Relaxed structures: P-1 HfZrO4(001) [baddeleyite (001)] on C2/c BiVO4(010)

1 cell of HfZrO4(001) on 1 of BiVO4(010), with [100] along [001]; the film is strained by −0.1% and −1.5% in the plane and +0.8% along its normal. The learned potential PET-MAD placed the film on the substrate, for up to three pairs of terminations. DFT then relaxed up to 6 Å on each side of the interface, with the rest of the substrate held and the rest of the film rigid, and the same atoms of each slab alone.

The interface (8 Bi, 8 Hf, 64 O, 8 V and 8 Zr atoms), relaxed in r2SCAN+rVV10:
96
Lattice="5.1104 0 0 0.0016 5.1177 0 0 0 57.6" pbc="T T F"
O 2.017 1.145 7.083
O 0.517 3.979 7.088
V 1.276 0.001 8.025
Bi 3.841 2.563 8.059
O 5.075 0.831 8.931
O 2.606 4.291 8.911
O 2.585 1.801 9.87
O 5.09 3.321 9.863
V 1.279 2.558 10.766
Bi 3.837 5.117 10.768
O 0.594 1.327 11.712
O 1.96 3.794 11.706
O 3.12 1.288 12.814
O 4.547 3.829 12.814
Bi 1.278 0 13.73
V 3.834 2.559 13.735
O 0 1.835 14.652
O 2.557 3.282 14.652
O 2.556 0.724 15.69
O 0.001 4.394 15.69
V 3.833 0 16.606
Bi 1.278 2.559 16.611
O 4.546 1.271 17.528
O 3.121 3.847 17.528
O 1.991 1.271 18.596
O 0.566 3.847 18.596
V 1.278 0 19.517
Bi 3.834 2.559 19.513
O 0.001 0.724 20.434
O 2.556 4.394 20.434
O 2.555 1.835 21.472
O 0.001 3.282 21.472
Bi 3.833 0 22.393
V 1.278 2.559 22.388
O 0.565 1.288 23.31
O 1.992 3.83 23.31
O 4.572 3.816 24.294
O 3.094 1.204 24.384
Bi 1.318 0.036 25.242
V 3.852 2.561 25.229
O 2.604 3.285 26.119
O 5.107 1.906 26.18
O 2.437 0.664 27.334
O 4.83 4.444 27.468
Bi 1.282 2.652 28.297
V 3.698 0.15 28.358
O 4.633 1.531 28.961
O 3.022 4.067 29.506
O 2.334 1.445 29.934
O 0.482 3.628 30.283
Hf 3.918 2.473 30.816
Zr 1.661 5.019 31.172
O 0.025 1.076 31.584
O 3.248 3.918 32.168
O 2.79 1.429 32.49
O 0.898 4.276 33.052
Zr 4.34 0.327 33.44
Hf 2.116 2.87 33.859
O 0.444 1.753 34.208
O 3.685 3.963 34.834
O 3.201 1.363 35.095
O 1.354 3.545 35.762
Hf 4.755 2.467 36.068
Zr 2.544 5.019 36.501
O 0.829 0.996 36.803
O 4.126 3.907 37.489
O 3.616 1.443 37.718
O 1.803 4.354 38.404
Zr 0.088 0.331 38.707
Hf 2.987 2.884 39.14
O 1.278 1.806 39.446
O 4.55 3.982 40.124
O 4.054 1.379 40.349
O 2.216 3.556 41.027
Hf 0.506 2.478 41.333
Zr 3.405 5.03 41.766
O 1.69 1.007 42.068
O 4.988 3.918 42.755
O 4.478 1.454 42.983
O 2.664 4.365 43.669
Zr 0.95 0.342 43.972
Hf 3.848 2.895 44.405
O 2.139 1.817 44.711
O 0.274 4.012 45.358
O 4.923 1.415 45.684
O 3.023 3.637 46.236
Hf 1.388 2.49 46.637
Zr 4.235 5.041 47.026
O 2.588 1.1 47.458
O 0.609 3.898 47.937
O 0.253 1.403 48.462
O 3.311 4.178 48.838
Zr 1.823 0.292 49.399
Hf 4.547 2.893 49.612
O 3.038 1.654 50.248
O 0.673 4.151 50.535

The strained slab of P-1 HfZrO4(001) [baddeleyite (001)] alone (8 Hf, 32 O and 8 Zr atoms), relaxed in r2SCAN+rVV10:
48
Lattice="5.1104 0 0 0.0016 5.1177 0 0 0 33.6" pbc="T T F"
O 2.808 1.219 6.501
O 0.46 3.706 6.814
Hf 4.039 2.468 7.429
Zr 1.663 5.081 7.64
O 0.168 1.189 8.194
O 3.247 3.979 8.576
O 2.878 1.487 9.092
O 0.91 4.286 9.594
Zr 4.356 0.325 10.006
Hf 2.093 2.879 10.406
O 0.457 1.738 10.792
O 3.678 3.952 11.354
O 3.211 1.355 11.674
O 1.348 3.549 12.326
Hf 4.749 2.471 12.632
Zr 2.538 5.024 13.065
O 0.823 1.001 13.367
O 4.12 3.912 14.053
O 3.61 1.448 14.282
O 1.796 4.359 14.968
Zr 0.081 0.336 15.27
Hf 2.981 2.888 15.704
O 1.271 1.81 16.01
O 4.543 3.987 16.688
O 4.047 1.384 16.913
O 2.209 3.56 17.591
Hf 0.499 2.482 17.897
Zr 3.399 5.035 18.33
O 1.684 1.012 18.632
O 4.981 3.923 19.318
O 4.471 1.459 19.547
O 2.657 4.37 20.233
Zr 0.943 0.347 20.535
Hf 3.842 2.899 20.969
O 2.132 1.821 21.275
O 0.268 4.016 21.922
O 4.916 1.419 22.248
O 3.016 3.641 22.8
Hf 1.381 2.494 23.201
Zr 4.228 5.046 23.59
O 2.581 1.105 24.022
O 0.603 3.902 24.501
O 0.247 1.408 25.026
O 3.304 4.183 25.402
Zr 1.817 0.296 25.963
Hf 4.54 2.897 26.175
O 3.031 1.658 26.812
O 0.667 4.156 27.099

The interface (8 Bi, 8 Hf, 64 O, 8 V and 8 Zr atoms), relaxed in r2SCAN+rVV10:
96
Lattice="5.1104 0 0 0.0016 5.1177 0 0 0 57.6" pbc="T T F"
O 2.017 1.145 7.084
O 0.517 3.979 7.089
V 1.276 0.001 8.026
Bi 3.841 2.563 8.06
O 5.075 0.831 8.932
O 2.606 4.291 8.912
O 2.585 1.801 9.871
O 5.09 3.321 9.864
V 1.279 2.558 10.767
Bi 3.837 5.117 10.769
O 0.594 1.327 11.713
O 1.96 3.794 11.707
O 3.12 1.288 12.815
O 4.547 3.829 12.815
Bi 1.278 0 13.732
V 3.834 2.559 13.737
O 0 1.835 14.653
O 2.557 3.282 14.653
O 2.556 0.724 15.691
O 0.001 4.394 15.691
V 3.833 0 16.607
Bi 1.278 2.559 16.612
O 4.546 1.271 17.529
O 3.121 3.847 17.529
O 1.991 1.271 18.597
O 0.566 3.847 18.597
V 1.278 0 19.519
Bi 3.834 2.559 19.514
O 0.001 0.724 20.435
O 2.556 4.394 20.435
O 2.555 1.835 21.473
O 0.001 3.282 21.473
Bi 3.833 0 22.394
V 1.278 2.559 22.389
O 0.565 1.288 23.311
O 1.992 3.83 23.311
O 4.571 3.816 24.296
O 3.094 1.204 24.385
Bi 1.319 0.036 25.243
V 3.853 2.56 25.231
O 2.605 3.283 26.12
O 5.109 1.902 26.179
O 2.438 0.661 27.334
O 4.825 4.433 27.474
Bi 1.287 2.654 28.3
V 3.697 0.147 28.36
O 4.634 1.531 28.953
O 3.014 4.079 29.518
O 2.325 1.433 29.944
O 0.497 3.638 30.284
Zr 3.931 2.466 30.824
Hf 1.667 5.017 31.184
O 0.032 1.054 31.595
O 3.236 3.925 32.176
O 2.791 1.394 32.495
O 0.873 4.261 33.042
Hf 4.325 0.301 33.44
Zr 2.102 2.855 33.858
O 0.428 1.717 34.207
O 3.688 3.958 34.835
O 3.192 1.317 35.101
O 1.366 3.525 35.775
Zr 4.763 2.43 36.077
Hf 2.552 4.996 36.51
O 0.841 0.956 36.817
O 4.114 3.897 37.494
O 3.618 1.382 37.72
O 1.78 4.323 38.398
Hf 0.069 0.284 38.704
Zr 2.968 2.849 39.137
O 1.254 1.754 39.439
O 4.551 3.961 40.125
O 4.041 1.307 40.354
O 2.227 3.514 41.04
Zr 0.514 2.419 41.342
Hf 3.413 4.984 41.775
O 1.703 0.945 42.082
O 4.975 3.886 42.759
O 4.479 1.371 42.985
O 2.641 4.312 43.662
Hf 0.93 0.273 43.969
Zr 3.83 2.838 44.402
O 2.115 1.743 44.704
O 0.275 3.959 45.364
O 4.912 1.32 45.687
O 3.038 3.565 46.25
Zr 1.396 2.407 46.647
Hf 4.257 4.964 47.034
O 2.593 0.995 47.453
O 0.63 3.839 47.946
O 0.24 1.308 48.459
O 3.33 4.11 48.84
Hf 1.811 0.194 49.354
Zr 4.538 2.807 49.642
O 2.989 1.565 50.229
O 0.678 4.091 50.534

The strained slab of P-1 HfZrO4(001) [baddeleyite (001)] alone (8 Hf, 32 O and 8 Zr atoms), relaxed in r2SCAN+rVV10:
48
Lattice="5.1104 0 0 0.0016 5.1177 0 0 0 33.6" pbc="T T F"
O 2.795 1.157 6.509
O 0.504 3.682 6.831
Zr 4.039 2.445 7.394
Hf 1.663 5.064 7.69
O 0.146 1.15 8.195
O 3.241 3.956 8.585
O 2.853 1.43 9.091
O 0.892 4.277 9.602
Hf 4.33 0.298 10.005
Zr 2.081 2.854 10.397
O 0.435 1.7 10.783
O 3.68 3.941 11.352
O 3.201 1.302 11.673
O 1.361 3.518 12.336
Zr 4.758 2.424 12.638
Hf 2.547 4.989 13.071
O 0.836 0.949 13.377
O 4.109 3.891 14.055
O 3.613 1.376 14.28
O 1.775 4.317 14.958
Hf 0.064 0.277 15.264
Zr 2.963 2.842 15.698
O 1.249 1.748 15.999
O 4.546 3.954 16.686
O 4.036 1.301 16.915
O 2.222 3.507 17.601
Zr 0.509 2.413 17.903
Hf 3.408 4.978 18.336
O 1.698 0.938 18.642
O 4.97 3.88 19.32
O 4.474 1.365 19.545
O 2.636 4.306 20.223
Hf 0.925 0.266 20.529
Zr 3.825 2.831 20.962
O 2.111 1.737 21.264
O 0.27 3.952 21.925
O 4.907 1.313 22.248
O 3.033 3.559 22.81
Zr 1.391 2.4 23.207
Hf 4.252 4.957 23.594
O 2.588 0.988 24.013
O 0.625 3.833 24.507
O 0.235 1.302 25.019
O 3.325 4.103 25.401
Hf 1.806 0.187 25.915
Zr 4.534 2.8 26.203
O 2.984 1.558 26.789
O 0.673 4.085 27.094

The interface (8 Bi, 8 Hf, 64 O, 8 V and 8 Zr atoms), relaxed in r2SCAN+rVV10:
96
Lattice="5.1104 0 0 0.0016 5.1177 0 0 0 57.6" pbc="T T F"
O 2.406 1.825 7.1
O 0.123 3.327 7.13
V 1.275 2.559 8.056
Bi 3.843 5.098 8.087
O 0.452 1.229 8.942
O 2.111 3.873 8.953
O 3.075 1.259 9.898
O 4.592 3.86 9.899
Bi 1.28 0.001 10.802
V 3.83 2.558 10.798
O 5.068 1.871 11.738
O 2.597 3.245 11.743
O 2.556 0.724 12.83
O 0.001 4.394 12.83
V 3.833 0 13.746
Bi 1.278 2.559 13.751
O 4.546 1.271 14.668
O 3.121 3.847 14.668
O 1.991 1.271 15.736
O 0.566 3.847 15.736
V 1.278 0 16.657
Bi 3.834 2.559 16.652
O 0.001 0.724 17.573
O 2.556 4.394 17.573
O 2.555 1.835 18.612
O 0.001 3.282 18.612
Bi 3.833 0 19.533
V 1.278 2.559 19.528
O 0.565 1.288 20.45
O 1.992 3.83 20.45
O 3.12 1.288 21.518
O 4.547 3.829 21.518
Bi 1.278 0 22.434
V 3.834 2.559 22.439
O 0 1.835 23.356
O 2.557 3.282 23.356
O 2.561 0.745 24.341
O 0.057 4.379 24.395
V 3.833 0.01 25.263
Bi 1.26 2.574 25.272
O 4.509 1.259 26.208
O 3.132 3.865 26.152
O 1.977 1.02 27.379
O 0.629 3.779 27.39
Bi 3.774 2.561 28.304
V 1.187 5.049 28.363
O 4.899 0.776 29.026
O 2.294 4.177 29.499
O 2.56 1.56 29.948
O 4.891 3.573 30.145
Hf 3.706 0.069 30.82
Zr 1.347 2.681 31.137
O 5.055 1.27 31.671
O 2.937 3.738 32.144
O 2.567 1.106 32.477
O 0.556 3.472 32.968
Zr 4.078 2.205 33.42
Hf 1.843 4.8 33.837
O 0.211 0.843 34.247
O 3.413 3.695 34.806
O 2.94 1.176 35.078
O 1.087 4.11 35.748
Hf 4.487 0.07 36.054
Zr 2.276 2.636 36.487
O 0.562 1.541 36.789
O 3.859 3.748 37.475
O 3.349 1.094 37.704
O 1.535 3.301 38.39
Zr 4.932 2.206 38.692
Hf 2.72 4.771 39.126
O 1.01 0.732 39.432
O 4.282 3.673 40.11
O 3.786 1.158 40.335
O 1.948 4.099 41.013
Hf 0.238 0.059 41.319
Zr 3.137 2.625 41.752
O 1.423 1.53 42.054
O 4.72 3.736 42.74
O 4.21 1.083 42.969
O 2.396 3.29 43.655
Zr 0.683 2.195 43.957
Hf 3.582 4.76 44.391
O 1.871 0.721 44.697
O 0.007 3.644 45.344
O 4.655 1.123 45.67
O 2.756 4.018 46.222
Hf 1.12 0.048 46.623
Zr 3.967 2.614 47.012
O 2.32 1.437 47.444
O 0.342 3.757 47.923
O 5.096 1.134 48.448
O 3.043 3.477 48.824
Zr 1.556 2.246 49.385
Hf 4.28 4.762 49.597
O 2.77 0.884 50.234
O 0.406 3.504 50.521
